Relaxed point defects in Re5B6 (P63/mmc)

Each is one defect in a periodic cell, named by the atoms that it adds and removes. Nearby atoms may have rearranged, and its site needn't be the most stable one. Unless it was free, the lattice is the bulk crystal's, which may come from another functional.

Cu in place of one Re atom (B108CuRe89), relaxed in r2SCAN:
198
Lattice="-8.6813 0 0 4.3407 -7.5183 0 0 0 30.8346" pbc="T T T"
B -2.894 -6.681 0.37
B 0.001 -6.682 0.363
B 2.897 -6.681 0.37
B -4.339 -4.178 0.37
B -1.446 -4.177 0.357
B 1.449 -4.177 0.357
B -5.786 -1.67 0.363
B -2.892 -1.67 0.363
B 0.001 -1.669 0.357
Re -4.339 -5.847 1.881
Re -1.446 -5.845 1.868
Re 1.449 -5.845 1.868
Re -5.787 -3.342 1.868
Re -2.892 -3.342 1.868
Re 0.001 -3.341 1.865
Re -7.235 -0.835 1.868
Re -4.339 -0.835 1.865
Re -1.444 -0.835 1.868
B -2.842 -6.711 3.327
B 0.001 -6.684 3.337
B 2.845 -6.711 3.327
B -1.44 -4.173 3.336
B 1.442 -4.173 3.336
B -4.339 -4.118 3.327
B -5.785 -1.669 3.337
B -2.894 -1.669 3.337
B 0.001 -1.677 3.336
Re -1.432 -5.853 4.784
Re 1.435 -5.853 4.784
Cu -4.339 -5.847 4.783
Re -5.787 -3.326 4.784
Re -2.892 -3.326 4.784
Re 0.001 -3.341 4.786
Re -7.221 -0.843 4.784
Re -4.339 -0.835 4.79
Re -1.458 -0.843 4.784
B -2.83 -6.718 6.25
B 0.001 -6.68 6.25
B 2.833 -6.718 6.25
B -1.438 -4.172 6.246
B 1.44 -4.172 6.246
B -4.339 -4.104 6.25
B -5.788 -1.671 6.25
B -2.891 -1.671 6.25
B 0.001 -1.679 6.246
Re -4.339 -5.847 7.689
Re -1.447 -5.843 7.703
Re 1.449 -5.843 7.703
Re -5.789 -3.344 7.703
Re -2.89 -3.344 7.703
Re 0.001 -3.341 7.703
Re -7.237 -0.836 7.703
Re -4.339 -0.835 7.704
Re -1.442 -0.835 7.703
B -2.9 -6.678 9.153
B 0.001 -6.681 9.164
B 2.902 -6.678 9.153
B -4.339 -4.184 9.153
B -1.445 -4.176 9.168
B 1.448 -4.176 9.168
B -5.787 -1.67 9.164
B -2.892 -1.67 9.164
B 0.001 -1.67 9.168
Re -4.339 -5.847 10.627
Re -1.448 -5.846 10.627
Re 1.45 -5.846 10.627
Re -5.786 -3.343 10.627
Re -2.893 -3.343 10.627
Re 0.001 -3.341 10.627
Re -7.235 -0.833 10.627
Re -4.339 -0.835 10.628
Re -1.443 -0.833 10.627
B -2.893 -6.682 12.081
B 0.001 -6.681 12.08
B 2.896 -6.682 12.081
B -4.339 -4.177 12.081
B -1.447 -4.177 12.079
B 1.45 -4.177 12.079
B -5.787 -1.671 12.08
B -2.892 -1.671 12.08
B 0.001 -1.668 12.079
Re -4.339 -5.847 13.552
Re -1.446 -5.847 13.554
Re 1.448 -5.847 13.554
Re -5.786 -3.341 13.554
Re -2.892 -3.341 13.554
Re 0.001 -3.341 13.552
Re -7.234 -0.835 13.554
Re -4.339 -0.835 13.551
Re -1.445 -0.835 13.554
B -2.892 -6.682 15.056
B 0.001 -6.682 15.055
B 2.895 -6.682 15.056
B -4.339 -4.176 15.056
B -1.446 -4.176 15.054
B 1.449 -4.176 15.054
B -5.786 -1.67 15.055
B -2.893 -1.67 15.055
B 0.001 -1.67 15.054
B -4.339 -5.847 15.772
B -1.446 -5.847 15.773
B 1.448 -5.847 15.773
B -5.786 -3.341 15.773
B -2.892 -3.341 15.773
B 0.001 -3.341 15.772
B -7.233 -0.835 15.773
B -4.339 -0.835 15.772
B -1.446 -0.835 15.773
Re -2.893 -6.682 17.275
Re 0.001 -6.682 17.276
Re 2.895 -6.682 17.275
Re -4.339 -4.176 17.275
Re -1.446 -4.176 17.275
Re 1.448 -4.176 17.275
Re -5.786 -1.67 17.276
Re -2.893 -1.67 17.276
Re 0.001 -1.67 17.275
B -4.339 -5.847 18.749
B -1.446 -5.847 18.748
B 1.448 -5.847 18.748
B -5.786 -3.341 18.748
B -2.892 -3.341 18.748
B 0.001 -3.341 18.748
B -7.233 -0.835 18.748
B -4.339 -0.835 18.748
B -1.445 -0.835 18.748
Re -2.892 -6.682 20.202
Re 0.001 -6.682 20.201
Re 2.895 -6.682 20.202
Re -4.339 -4.176 20.202
Re -1.445 -4.176 20.201
Re 1.448 -4.176 20.201
Re -5.787 -1.67 20.201
Re -2.892 -1.67 20.201
Re 0.001 -1.67 20.201
B -4.339 -5.847 21.667
B -1.446 -5.847 21.669
B 1.448 -5.847 21.669
B -5.786 -3.341 21.669
B -2.893 -3.341 21.669
B 0.001 -3.341 21.669
B -7.233 -0.834 21.669
B -4.339 -0.835 21.668
B -1.445 -0.834 21.669
Re -2.892 -6.682 23.13
Re 0.001 -6.682 23.129
Re 2.895 -6.682 23.13
Re -4.339 -4.176 23.13
Re -1.446 -4.176 23.129
Re 1.448 -4.176 23.129
Re -5.786 -1.67 23.129
Re -2.893 -1.67 23.129
Re 0.001 -1.67 23.129
B -4.339 -5.847 24.589
B -1.446 -5.847 24.589
B 1.448 -5.847 24.589
B -5.786 -3.341 24.589
B -2.893 -3.341 24.589
B 0.001 -3.341 24.591
B -7.233 -0.835 24.589
B -4.339 -0.835 24.589
B -1.446 -0.835 24.589
Re -2.892 -6.682 26.057
Re 0.001 -6.683 26.057
Re 2.895 -6.682 26.057
Re -4.339 -4.176 26.057
Re -1.445 -4.176 26.057
Re 1.448 -4.176 26.057
Re -5.786 -1.67 26.057
Re -2.893 -1.67 26.057
Re 0.001 -1.67 26.057
B -4.339 -5.847 27.511
B -1.446 -5.847 27.508
B 1.448 -5.847 27.508
B -5.786 -3.341 27.508
B -2.893 -3.341 27.508
B 0.001 -3.341 27.508
B -7.233 -0.834 27.508
B -4.339 -0.835 27.507
B -1.446 -0.834 27.508
Re -2.893 -6.682 28.986
Re 0.001 -6.681 28.98
Re 2.895 -6.682 28.986
Re -4.339 -4.177 28.986
Re -1.445 -4.176 28.98
Re 1.447 -4.176 28.98
Re -5.787 -1.67 28.98
Re -2.892 -1.67 28.98
Re 0.001 -1.671 28.98
B -4.339 -5.847 30.488
B -1.446 -5.846 30.481
B 1.449 -5.846 30.481
B -5.787 -3.342 30.481
B -2.892 -3.342 30.481
B 0.001 -3.341 30.48
B -7.234 -0.834 30.481
B -4.339 -0.835 30.478
B -1.445 -0.834 30.481

Cu in place of one B atom (B107CuRe90), relaxed in r2SCAN:
198
Lattice="-8.6813 0 0 4.3407 -7.5183 0 0 0 30.8346" pbc="T T T"
B -2.894 -6.683 0.358
B 0 -6.683 0.359
B 2.894 -6.683 0.358
B -4.341 -4.177 0.358
B -1.447 -4.177 0.359
B 1.447 -4.177 0.359
B -5.788 -1.671 0.359
B -2.894 -1.671 0.359
B 0 -1.67 0.359
Re -4.341 -5.848 1.859
Re -1.447 -5.848 1.858
Re 1.447 -5.848 1.858
Re -5.787 -3.341 1.858
Re -2.894 -3.341 1.858
Re 0 -3.341 1.858
Re -7.234 -0.835 1.858
Re -4.341 -0.835 1.858
Re -1.447 -0.835 1.858
B -2.894 -6.683 3.326
B 0 -6.683 3.326
B 2.894 -6.683 3.326
B -4.341 -4.177 3.326
B -1.447 -4.177 3.326
B 1.447 -4.177 3.326
B -5.788 -1.671 3.326
B -2.894 -1.671 3.326
B 0 -1.671 3.326
Re -4.341 -5.848 4.774
Re -1.447 -5.848 4.775
Re 1.447 -5.848 4.775
Re -5.787 -3.341 4.775
Re -2.894 -3.341 4.775
Re 0 -3.341 4.774
Re -7.234 -0.835 4.775
Re -4.341 -0.835 4.774
Re -1.447 -0.835 4.775
B -2.893 -6.683 6.238
B 0 -6.683 6.238
B 2.893 -6.683 6.238
B -4.341 -4.176 6.238
B -1.447 -4.177 6.238
B 1.447 -4.177 6.238
B -5.788 -1.671 6.238
B -2.894 -1.671 6.238
B 0 -1.671 6.238
Re -4.341 -5.848 7.693
Re -1.447 -5.848 7.693
Re 1.447 -5.848 7.693
Re -5.788 -3.341 7.693
Re -2.894 -3.341 7.693
Re 0 -3.341 7.694
Re -7.234 -0.836 7.693
Re -4.341 -0.835 7.693
Re -1.447 -0.836 7.693
B -2.891 -6.685 9.149
B 0 -6.684 9.15
B 2.891 -6.685 9.149
B -4.341 -4.173 9.149
B -5.787 -1.67 9.15
B -2.895 -1.67 9.15
B -1.447 -4.177 9.152
B 1.447 -4.177 9.152
B 0 -1.671 9.152
Re -4.341 -5.848 10.603
Re -1.443 -5.848 10.613
Re 1.443 -5.848 10.613
Re -5.789 -3.338 10.613
Re -2.892 -3.338 10.613
Re 0 -3.341 10.617
Re -7.232 -0.839 10.613
Re -4.341 -0.835 10.614
Re -1.449 -0.839 10.613
B -2.89 -6.685 12.054
B 0 -6.688 12.068
B 2.89 -6.685 12.054
B -4.341 -4.172 12.054
B -1.445 -4.176 12.065
B 1.445 -4.176 12.065
B -5.783 -1.668 12.068
B -2.898 -1.668 12.068
B 0 -1.673 12.065
Re -4.341 -5.848 13.444
Re -1.437 -5.849 13.537
Re 1.437 -5.849 13.537
Re -5.791 -3.332 13.537
Re -2.89 -3.332 13.537
Re 0 -3.341 13.549
Re -7.228 -0.843 13.537
Re -4.341 -0.835 13.548
Re -1.453 -0.843 13.537
B -2.792 -6.742 15.009
B 2.792 -6.742 15.009
B -4.341 -4.06 15.009
B 0 -6.681 15.059
B -1.447 -4.177 15.055
B 1.447 -4.177 15.055
B -5.789 -1.672 15.059
B -2.892 -1.672 15.059
B 0 -1.67 15.055
Cu -4.341 -5.848 15.771
B -1.45 -5.847 15.773
B 1.45 -5.847 15.773
B -5.786 -3.344 15.773
B -2.895 -3.344 15.773
B 0 -3.341 15.773
B -7.236 -0.833 15.773
B -4.341 -0.835 15.769
B -1.445 -0.833 15.773
Re 0 -6.686 17.285
Re -1.452 -4.18 17.284
Re 1.452 -4.18 17.284
Re -5.785 -1.669 17.285
Re -2.896 -1.669 17.285
Re 0 -1.665 17.284
Re -2.82 -6.726 17.364
Re 2.82 -6.726 17.364
Re -4.341 -4.091 17.364
B -4.341 -5.848 18.74
B -1.428 -5.841 18.779
B 1.428 -5.841 18.779
B -5.803 -3.329 18.779
B -2.879 -3.329 18.779
B 0 -3.341 18.758
B -7.231 -0.855 18.779
B -1.45 -0.855 18.779
B -4.341 -0.835 18.765
Re -2.894 -6.683 20.222
Re 0 -6.684 20.23
Re 2.894 -6.683 20.222
Re -4.341 -4.178 20.222
Re -1.443 -4.174 20.225
Re 1.443 -4.174 20.225
Re -5.786 -1.67 20.23
Re -2.895 -1.67 20.23
Re 0 -1.676 20.225
B -4.341 -5.848 21.689
B -1.449 -5.847 21.684
B 1.449 -5.847 21.684
B -5.787 -3.344 21.684
B -2.894 -3.344 21.684
B 0 -3.341 21.689
B -7.236 -0.834 21.684
B -4.341 -0.835 21.691
B -1.445 -0.834 21.684
Re -2.893 -6.683 23.144
Re 0 -6.682 23.145
Re 2.893 -6.683 23.144
Re -4.341 -4.176 23.144
Re -1.447 -4.177 23.143
Re 1.447 -4.177 23.143
Re -5.789 -1.671 23.145
Re -2.893 -1.671 23.145
Re 0 -1.671 23.143
B -4.341 -5.848 24.598
B -1.446 -5.847 24.599
B 1.446 -5.847 24.599
B -5.789 -3.341 24.599
B -2.893 -3.341 24.599
B 0 -3.341 24.598
B -7.235 -0.836 24.599
B -4.341 -0.835 24.598
B -1.447 -0.836 24.599
Re -2.894 -6.683 26.061
Re 0 -6.683 26.061
Re 2.894 -6.683 26.061
Re -4.341 -4.177 26.061
Re -1.446 -4.176 26.061
Re 1.446 -4.176 26.061
Re -5.788 -1.671 26.061
Re -2.894 -1.671 26.061
Re 0 -1.671 26.061
B -4.341 -5.848 27.51
B -1.447 -5.848 27.511
B 1.447 -5.848 27.511
B -5.787 -3.341 27.511
B -2.894 -3.341 27.511
B 0 -3.341 27.51
B -7.234 -0.835 27.511
B -4.341 -0.835 27.51
B -1.447 -0.835 27.511
Re -2.894 -6.683 28.977
Re 0 -6.683 28.978
Re 2.894 -6.683 28.977
Re -4.341 -4.177 28.977
Re -1.447 -4.177 28.977
Re 1.447 -4.177 28.977
Re -5.787 -1.671 28.978
Re -2.894 -1.671 28.978
Re 0 -1.671 28.977
B -4.341 -5.848 30.479
B -1.447 -5.848 30.477
B 1.447 -5.848 30.477
B -5.788 -3.342 30.477
B -2.894 -3.342 30.477
B 0 -3.341 30.478
B -7.235 -0.835 30.477
B -4.341 -0.835 30.477
B -1.447 -0.835 30.477
